Relaxed surfaces of PtNiO3 (C2/m)

Miller indices refer to the conventional cell with roughly a = 5.2 Å, b = 9.0 Å, c = 4.9 Å, beta = 110.0°. A slab's termination, or an adsorbate's site, needn't be the most stable one. Unless it was free, the lattice is the bulk crystal's, which may come from another functional.

A (001) slab (12 Ni, 36 O and 12 Pt atoms), relaxed in r2SCAN+U:
60
Lattice="5.2548 0 0 0.2314 9.2313 0 0 0 28.5186" pbc="T T F"
Ni 0.544 0.899 7.395
O 2.14 0.712 8.429
O 4.867 2.209 8.433
O 5.135 8.641 8.359
O 2.309 3.871 8.526
O 4.957 5.33 8.518
O 2.322 6.899 8.518
Ni 4.085 6.854 9.429
Pt 3.922 0.771 9.51
Pt 4.054 3.832 9.499
Pt 1.433 5.374 9.511
Pt 1.538 8.423 9.523
Ni 1.378 2.326 9.565
O 3.117 2.336 10.538
O 0.559 6.999 10.509
O 3.341 8.451 10.502
O 0.315 0.63 10.603
O 0.6 3.859 10.551
O 3.148 5.194 10.609
Ni 2.245 3.786 11.891
Ni 4.967 8.352 11.875
O 3.873 0.524 13.235
O 1.369 2.311 13.16
O 4.113 6.915 13.166
O 1.354 8.272 13.237
O 3.864 3.664 13.254
O 1.376 5.148 13.257
Ni 0.352 0.599 14.241
Pt 3.042 2.121 14.257
Pt 0.411 3.689 14.263
Ni 3.101 5.211 14.279
Pt 0.534 6.74 14.263
Pt 3.151 8.302 14.257
O 2.077 0.662 15.263
O 4.844 2.146 15.265
O 4.835 5.286 15.285
O 2.331 6.769 15.283
O 2.084 3.5 15.36
O 4.826 8.126 15.354
Ni 1.208 2.024 16.629
Ni 3.973 6.689 16.645
O 0.305 0.616 17.911
O 3.138 5.18 17.917
O 2.853 1.951 17.969
O 0.336 3.474 17.981
O 0.343 6.59 18.018
O 3.126 8.042 18.011
Pt 2.02 0.436 19.009
Pt 4.654 1.978 19.021
Ni 2.076 3.484 18.955
Pt 4.786 5.038 19.01
Pt 2.147 6.618 18.997
Ni 4.855 8.187 19.092
O 3.751 0.481 20.002
O 1.144 1.938 19.994
O 1.363 8.143 20.002
O 3.84 3.601 20.087
O 1.313 5.098 20.091
O 3.804 6.4 20.161
Ni 2.909 4.911 21.125

A (001) slab (12 Ni, 36 O and 12 Pt atoms), relaxed in r2SCAN+U with the first 20 atoms held:
60
Lattice="5.2548 0 0 0.2314 9.2313 0 0 0 27.2342" pbc="T T F"
O 1.372 2.309 11.876
O 4.115 6.925 11.876
O 3.88 0.529 11.96
O 3.865 3.661 11.96
O 1.368 5.144 11.96
O 1.353 8.276 11.96
Ni 0.355 0.597 12.975
Pt 3.043 2.122 12.975
Pt 0.41 3.688 12.975
Ni 3.098 5.213 12.975
Pt 0.532 6.738 12.975
Pt 3.153 8.303 12.975
O 2.085 0.666 13.99
O 4.843 2.149 13.99
O 4.828 5.281 13.99
O 2.331 6.765 13.99
O 2.081 3.501 14.074
O 4.824 8.117 14.074
Ni 1.218 2.05 15.358
Ni 3.961 6.665 15.358
O 2.333 3.925 7.222
O 5.076 8.541 7.222
O 2.163 0.78 7.292
O 4.906 2.273 7.292
O 4.906 5.396 7.292
O 2.395 6.889 7.292
Pt 3.956 0.773 8.22
Ni 1.371 2.306 8.169
Pt 4.042 3.844 8.22
Pt 1.445 5.388 8.22
Ni 4.114 6.922 8.169
Pt 1.531 8.46 8.22
O 3.028 2.39 9.195
O 0.652 3.802 9.195
O 0.516 7.005 9.195
O 3.395 8.417 9.195
O 0.363 0.611 9.341
O 3.106 5.227 9.341
Ni 2.244 3.775 10.573
Ni 4.987 8.391 10.573
O 0.356 0.598 16.649
O 3.099 5.214 16.649
O 2.866 1.973 16.742
O 0.363 3.46 16.742
O 0.354 6.589 16.742
O 3.106 8.076 16.742
Ni 2.105 3.542 17.74
Ni 4.848 8.158 17.74
Pt 2.043 0.44 17.751
Pt 4.665 2.004 17.751
Pt 4.786 5.055 17.751
Pt 2.153 6.62 17.751
O 3.814 0.474 18.79
O 1.108 1.865 18.849
O 3.848 3.577 18.79
O 1.302 5.09 18.79
O 3.851 6.481 18.849
O 1.337 8.192 18.79
Ni 0.241 0.407 19.961
Ni 2.984 5.023 19.961
